Relaxed structures: R3c BiFeO3(11-20) on P42/mnm SnO2(100)

1 cell of BiFeO3(11-20) on 3 of SnO2(100), with [1-10-1] along [01-1]; the film is strained by +3.9% and −0.1% in the plane and −0.1% along its normal. The learned potential PET-MAD placed the film on the substrate, for up to three pairs of terminations. DFT then relaxed up to 6 Å on each side of the interface, with the rest of the substrate held and the rest of the film rigid, and the same atoms of each slab alone.

The strained slab of R3c BiFeO3(11-20) alone (14 Bi, 14 Fe and 42 O atoms), relaxed in r2SCAN+rVV10:
70
Lattice="3.2048 4.7519 0 -6.4097 4.7519 0 0 0 32" pbc="T T F"
O -3.998 5.406 6.541
O 0.306 4.933 6.77
O -0.157 1.217 7.132
Bi 1.51 2.406 7.407
Fe -1.888 1.475 7.614
O -3.063 3.007 7.822
Fe -4.547 4.199 7.794
Bi -1.511 4.919 7.836
O -0.557 3.344 8.95
O -2.675 8.166 8.882
O -4.287 5.725 9.15
O 1.201 5.629 9.441
O -1.406 5.796 10.024
Bi 0.144 0.262 10.418
Fe -3.104 6.693 10.421
Bi -3.006 2.609 10.496
Fe 0.176 4.216 10.46
O 1.848 3.323 10.846
O -1.94 8.133 11.561
O -1.011 3.408 11.761
O 0.585 5.788 11.98
O -3.549 5.759 12.093
O 0.271 1.053 12.858
Fe -1.421 1.944 13.242
Bi 1.771 2.708 13.236
Fe -4.628 4.322 13.203
Bi -1.436 5.083 13.207
O -2.935 3.428 13.587
O -0.344 3.385 14.349
O -2.56 8.217 14.49
O -4.161 5.842 14.729
O 1.259 5.759 14.869
O -1.331 5.805 15.634
Bi 0.166 0.331 15.983
Bi -3.037 2.708 16.012
Fe 0.179 4.322 15.979
Fe -3.024 6.696 16.018
O 1.872 3.428 16.363
O -1.946 8.137 17.125
O -0.958 3.465 17.266
O 0.646 5.842 17.505
O -3.549 5.759 17.645
O 0.271 1.053 18.41
Fe -1.421 1.944 18.794
Bi 1.771 2.708 18.788
Fe -4.628 4.322 18.755
Bi -1.436 5.083 18.759
O -2.935 3.428 19.138
O -0.344 3.385 19.901
O -2.56 8.217 20.042
O -4.132 5.809 20.215
O 1.249 5.808 20.42
O -1.312 5.711 21.171
Bi -3.036 2.688 21.537
Bi -6.216 5.008 21.509
Fe -2.977 6.588 21.527
Fe 0.089 4.328 21.574
O 1.772 3.488 21.913
O -2.067 8.012 22.557
O -1.088 3.377 22.821
O -3.737 5.739 22.997
O 0.559 5.81 23.11
Bi 1.65 2.51 24.118
O 0.177 0.624 24.162
Fe -1.336 1.769 24.158
Fe -1.976 8.524 24.387
Bi -1.785 4.752 24.597
O -3.495 3.675 24.945
O -3.006 7.305 25.268
O -0.929 2.958 25.44

The interface (14 Bi, 14 Fe, 90 O and 24 Sn atoms), relaxed in r2SCAN+rVV10:
142
Lattice="3.2048 4.7519 0 -6.4097 4.7519 0 0 0 51.84" pbc="T T F"
O -0.001 1.725 6.805
O -3.206 6.477 6.805
O -0.001 6.477 6.805
Sn -1.603 2.321 7.839
Sn -4.808 7.073 7.839
Sn -1.603 7.073 7.839
O -3.205 3.425 8.698
O 0 3.425 8.698
O -3.205 8.177 8.698
O -4.809 5.725 9.356
O -1.604 5.725 9.356
O 1.601 5.725 9.356
Sn -0.001 0.005 10.241
Sn -3.206 4.757 10.241
Sn -0.001 4.757 10.241
O -4.809 3.822 11.148
O -1.604 3.822 11.148
O 1.601 3.822 11.148
O 0 1.451 11.7
O -3.205 6.203 11.7
O 0 6.203 11.7
Sn -1.602 2.376 12.613
Sn 1.602 2.376 12.613
Sn -1.602 7.128 12.613
O -3.205 3.299 13.536
O 0 3.3 13.536
O -3.205 8.052 13.536
O -4.807 5.676 14.065
O -1.602 5.676 14.065
O 1.602 5.676 14.065
Sn 0 0 14.989
Sn -3.205 4.752 14.989
Sn 0 4.752 14.989
O -4.807 3.828 15.912
O -1.602 3.828 15.912
O 1.602 3.828 15.912
O 0 1.452 16.441
O -3.205 6.204 16.441
O 0 6.204 16.441
Sn -1.602 2.376 17.364
Sn 1.602 2.376 17.364
Sn -1.602 7.128 17.364
O -3.205 3.299 18.288
O 0 3.3 18.288
O -3.205 8.052 18.288
O -4.807 5.676 18.817
O -1.602 5.676 18.817
O 1.602 5.676 18.817
Sn 0 0 19.741
Sn -3.205 4.752 19.741
Sn 0 4.752 19.741
O -4.812 3.825 20.644
O 1.61 3.818 20.649
O -1.6 3.837 20.658
O -0.002 1.442 21.202
O -3.215 6.188 21.21
O 0.025 6.212 21.179
Sn -1.583 2.397 22.128
Sn 1.59 2.384 22.12
Sn -1.592 7.123 22.072
O -3.218 3.337 22.968
O 0.023 3.361 22.997
O -3.194 8.032 23.039
O -4.837 5.699 23.595
O -1.549 5.745 23.565
O 1.609 5.717 23.602
Sn -3.171 4.773 24.396
Sn 0.015 4.803 24.533
Sn -3.224 9.447 24.485
O -1.58 3.716 25.183
O 1.539 3.763 25.442
O -4.739 3.892 25.508
O -2.99 5.974 26.016
O -0.23 1.069 26.189
O -0.003 6.011 26.313
Bi -1.567 2.668 27.09
Fe -1.647 6.827 27.078
Fe 1.841 4.27 27.306
Bi -4.665 5.315 27.32
O -3.008 8.114 27.722
O -3.618 3.429 28.18
O 0.531 3.385 28.371
O -1.106 0.9 28.729
O -2.032 5.793 28.737
O -4.594 5.79 29.751
Fe 0.078 1.914 29.922
Fe -3.061 4.277 29.885
Bi 0.099 5.037 29.95
Bi -3.038 7.41 30.001
O -1.415 3.334 30.24
O 1.157 3.414 31.053
O -4.181 3.387 31.188
O -2.511 5.707 31.427
O -0.359 0.982 31.554
O 0.256 5.779 32.319
Bi -1.45 2.683 32.698
Fe 1.766 4.296 32.664
Bi -4.656 5.058 32.668
Fe -1.437 6.671 32.703
O -2.951 8.155 33.048
O -3.564 3.36 33.81
O 0.629 3.44 33.951
O -0.971 1.065 34.19
O -1.962 5.734 34.33
O -4.552 5.779 35.095
Fe -3.041 4.296 35.44
Bi 0.151 5.058 35.444
Fe 0.166 1.919 35.479
Bi -3.052 7.435 35.474
O -1.348 3.403 35.824
O 1.243 3.36 36.586
O -4.178 3.44 36.727
O -2.574 5.817 36.966
O -0.359 0.982 37.106
O 0.256 5.779 37.871
Bi -1.45 2.683 38.249
Fe 1.766 4.296 38.216
Bi -4.656 5.058 38.22
Fe -1.437 6.671 38.255
O -2.951 8.155 38.6
O -3.564 3.36 39.362
O 0.629 3.44 39.503
O -0.971 1.025 39.712
O -2.066 5.775 39.845
O -4.637 5.864 40.581
Bi 0.115 5.086 40.95
Bi -3.217 7.475 40.869
Fe 0.078 1.949 41.045
Fe -2.993 4.325 40.963
O -1.346 3.406 41.302
O 1.191 3.438 42.162
O -4.27 3.617 42.161
O -2.662 5.761 42.491
O -0.256 0.979 42.636
O 0.14 5.927 43.127
Fe -1.439 6.88 43.424
Fe 2.031 4.29 43.582
Bi -4.54 4.959 43.849
O -2.869 8.053 44.011
Bi -1.598 2.386 44.132
O -3.591 3.179 44.718
O 1.8 5.292 45.09

The strained slab of R3c BiFeO3(11-20) alone (14 Bi, 14 Fe and 42 O atoms), relaxed in r2SCAN+rVV10:
70
Lattice="3.2048 4.7519 0 -6.4097 4.7519 0 0 0 33.6" pbc="T T F"
O -0.788 0.662 7.247
O -2.894 4.94 7.475
O -0.153 5.985 7.829
Bi -1.69 2.415 8.109
Fe -1.883 6.236 8.319
Fe 1.869 4.208 8.5
Bi -4.71 4.927 8.543
O -3.057 7.768 8.528
O 0.537 3.424 9.589
O -3.754 3.353 9.656
O -1.077 0.983 9.855
O -1.996 5.638 10.145
O -4.604 5.806 10.73
Fe 0.107 1.95 11.127
Bi 0.151 5.023 11.125
Fe -3.021 4.225 11.166
Bi -2.998 7.37 11.202
O -1.35 3.332 11.553
O 1.271 3.39 12.267
O -4.208 3.417 12.466
O -2.612 5.796 12.685
O -0.336 1.016 12.799
O 0.278 5.813 13.564
Bi -1.427 2.717 13.943
Fe 1.789 4.33 13.909
Bi -4.634 5.092 13.913
Fe -1.414 6.705 13.948
O -2.928 8.189 14.293
O -3.542 3.394 15.055
O 0.652 3.474 15.196
O -0.949 1.099 15.435
O -1.939 5.768 15.575
O -4.529 5.813 16.34
Fe 0.189 1.953 16.724
Fe -3.018 4.33 16.685
Bi 0.174 5.092 16.689
Bi -3.029 7.469 16.718
O -1.325 3.437 17.069
O 1.266 3.394 17.831
O -4.155 3.474 17.972
O -2.551 5.851 18.211
O -0.336 1.016 18.351
O 0.278 5.813 19.116
Bi -1.427 2.717 19.494
Fe 1.789 4.33 19.461
Bi -4.634 5.092 19.465
Fe -1.414 6.705 19.5
O -2.928 8.189 19.844
O -3.542 3.394 20.607
O 0.652 3.474 20.748
O -0.948 1.059 20.957
O -2.043 5.809 21.09
O -4.614 5.898 21.826
Bi -3.194 7.509 22.113
Fe -2.971 4.359 22.208
Bi 0.138 5.12 22.195
Fe 0.1 1.983 22.29
O -1.323 3.44 22.547
O 1.214 3.472 23.407
O -4.247 3.651 23.406
O -2.639 5.795 23.735
O -0.233 1.013 23.881
O 0.163 5.961 24.372
Fe -1.416 6.914 24.668
Fe 2.054 4.324 24.827
Bi -4.517 4.993 25.094
O -2.847 8.087 25.256
Bi -1.575 2.42 25.377
O -3.568 3.213 25.963
O 1.823 5.326 26.334

The interface (14 Bi, 14 Fe, 90 O and 24 Sn atoms), relaxed in r2SCAN+rVV10:
142
Lattice="3.2048 4.7519 0 -6.4097 4.7519 0 0 0 51.2" pbc="T T F"
O -0.001 1.725 6.605
O -3.206 6.477 6.605
O -0.001 6.477 6.605
Sn -1.603 2.321 7.639
Sn -4.808 7.073 7.639
Sn -1.603 7.073 7.639
O -3.205 3.425 8.498
O 0 3.425 8.498
O -3.205 8.177 8.498
O -4.809 5.725 9.156
O -1.604 5.725 9.156
O 1.601 5.725 9.156
Sn -0.001 0.005 10.041
Sn -3.206 4.757 10.041
Sn -0.001 4.757 10.041
O -4.809 3.822 10.948
O -1.604 3.822 10.948
O 1.601 3.822 10.948
O 0 1.451 11.5
O -3.205 6.203 11.5
O 0 6.203 11.5
Sn -1.602 2.376 12.413
Sn 1.602 2.376 12.413
Sn -1.602 7.128 12.413
O -3.205 3.299 13.336
O 0 3.3 13.336
O -3.205 8.052 13.336
O -4.807 5.676 13.865
O -1.602 5.676 13.865
O 1.602 5.676 13.865
Sn 0 0 14.789
Sn -3.205 4.752 14.789
Sn 0 4.752 14.789
O -4.807 3.828 15.712
O -1.602 3.828 15.712
O 1.602 3.828 15.712
O 0 1.452 16.241
O -3.205 6.204 16.241
O 0 6.204 16.241
Sn -1.602 2.376 17.165
Sn 1.602 2.376 17.165
Sn -1.602 7.128 17.165
O -3.205 3.299 18.088
O 0 3.3 18.088
O -3.205 8.052 18.088
O -4.807 5.676 18.617
O -1.602 5.676 18.617
O 1.602 5.676 18.617
Sn 0 0 19.541
Sn -3.205 4.752 19.541
Sn 0 4.752 19.541
O -4.8 3.818 20.449
O -1.608 3.825 20.445
O 1.604 3.836 20.458
O 0.025 1.46 20.98
O -3.208 6.194 21.002
O -0.011 6.188 21.01
Sn -1.593 2.37 21.872
Sn -4.789 7.148 21.929
Sn -1.616 7.135 21.92
O -3.195 3.279 22.839
O -0.014 3.336 22.767
O -3.183 8.112 22.797
O -4.803 5.716 23.403
O -1.634 5.698 23.395
O 1.654 5.743 23.365
Sn 0.032 4.771 24.196
Sn 0.013 0.049 24.333
Sn -3.226 4.694 24.285
O 1.622 3.713 24.982
O -4.872 3.76 25.241
O -1.537 3.89 25.307
O 0.212 5.971 25.816
O -3.437 5.818 25.99
O -0.006 1.254 26.114
Fe -1.651 2.069 26.881
Bi 1.633 2.663 26.889
Fe -4.574 4.264 27.107
Bi -1.464 5.309 27.119
O -3.012 3.357 27.523
O -0.419 3.42 27.98
O -2.679 8.129 28.171
O -4.321 5.645 28.528
O 1.164 5.784 28.537
O -1.401 5.778 29.552
Bi 0.088 0.273 29.75
Fe 0.132 4.266 29.686
Fe -3.137 6.654 29.723
Bi -3.049 2.647 29.801
O 1.78 3.323 30.039
O -2.06 8.153 30.855
O -0.988 3.373 30.988
O 0.681 5.694 31.228
O -3.576 5.721 31.354
O 0.244 1.015 32.119
Fe -1.448 1.906 32.504
Bi 1.743 2.67 32.498
Fe -4.655 4.284 32.464
Bi -1.463 5.045 32.468
O -2.962 3.39 32.848
O -0.371 3.348 33.611
O -2.587 8.179 33.751
O -4.188 5.804 33.99
O 1.231 5.721 34.13
O -1.359 5.767 34.895
Bi 0.139 0.293 35.244
Fe 0.152 4.284 35.24
Bi -3.064 2.67 35.274
Fe -3.051 6.658 35.279
O 1.845 3.391 35.624
O -1.974 8.1 36.387
O -0.985 3.427 36.527
O 0.619 5.805 36.766
O -3.576 5.721 36.906
O 0.244 1.015 37.671
Bi 1.743 2.67 38.05
Fe -4.655 4.284 38.016
Bi -1.463 5.045 38.02
Fe -1.448 1.906 38.055
O -2.962 3.39 38.4
O -0.371 3.348 39.163
O -2.587 8.179 39.303
O -4.192 5.82 39.585
O 1.299 5.795 39.745
O -1.404 5.635 40.262
Fe -2.886 6.715 40.541
Bi -2.987 2.696 40.783
Fe 0.059 4.3 40.828
Bi 0.101 0.287 41.11
O 1.746 3.453 41.405
O -2.138 7.765 41.918
O -1.15 3.378 41.987
O 0.253 5.735 42.177
O -3.709 4.934 42.998
O -0.138 0.896 43.29
Bi -4.574 7.343 43.645
Fe -4.533 3.402 43.659
Bi -1.622 4.571 43.718
Fe 1.313 5.864 43.732
O -2.744 2.724 44.281
O 0.725 4.281 44.492
O -2.653 7.523 44.65

The strained slab of R3c BiFeO3(11-20) alone (14 Bi, 14 Fe and 42 O atoms), relaxed in r2SCAN+rVV10:
70
Lattice="3.2048 4.7519 0 -6.4097 4.7519 0 0 0 32" pbc="T T F"
O -3.992 5.408 6.569
O 0.309 4.936 6.798
O -0.152 1.205 7.17
Bi 1.51 2.404 7.437
Fe -1.886 1.478 7.644
O -3.07 3.006 7.847
Fe -4.553 4.199 7.816
Bi -1.513 4.919 7.858
O -2.68 8.161 8.907
O -0.564 3.338 8.971
O -4.292 5.721 9.176
O 1.195 5.623 9.467
O -1.413 5.788 10.047
Bi 0.135 0.254 10.441
Fe -3.111 6.685 10.449
Bi -3.014 2.603 10.521
Fe 0.167 4.208 10.484
O 1.84 3.315 10.871
O -1.949 8.122 11.586
O -1.02 3.399 11.784
O 0.574 5.781 12.006
O -3.558 5.749 12.119
O 0.262 1.043 12.884
Fe -4.637 4.312 13.229
Bi -1.445 5.073 13.233
Fe -1.43 1.934 13.268
Bi 1.762 2.698 13.262
O -2.944 3.418 13.613
O -0.353 3.376 14.375
O -2.569 8.207 14.516
O -4.17 5.832 14.755
O 1.25 5.749 14.895
O -1.34 5.795 15.66
Bi 0.157 0.321 16.009
Bi -3.046 2.698 16.038
Fe 0.17 4.312 16.005
Fe -3.033 6.686 16.044
O 1.863 3.418 16.389
O -1.955 8.127 17.151
O -0.967 3.455 17.292
O 0.637 5.832 17.531
O -3.558 5.749 17.671
O 0.262 1.043 18.436
Fe -1.43 1.934 18.82
Bi 1.762 2.698 18.814
Fe -4.637 4.312 18.781
Bi -1.445 5.073 18.785
O -2.944 3.418 19.164
O -0.353 3.376 19.927
O -2.569 8.207 20.068
O -4.174 5.848 20.35
O 1.317 5.823 20.51
O -1.386 5.662 21.026
Fe -2.867 6.743 21.306
Bi -2.969 2.724 21.547
Fe 0.077 4.328 21.593
Bi 0.119 0.315 21.875
O 1.764 3.48 22.169
O -2.12 7.793 22.683
O -1.132 3.406 22.751
O 0.272 5.763 22.942
O -3.691 4.962 23.762
O -0.12 0.924 24.055
Fe -4.515 3.43 24.424
Bi -4.556 7.371 24.41
Bi -1.604 4.599 24.483
Fe 1.331 5.892 24.497
O -2.725 2.752 25.046
O 0.744 4.309 25.256
O -2.635 7.551 25.415
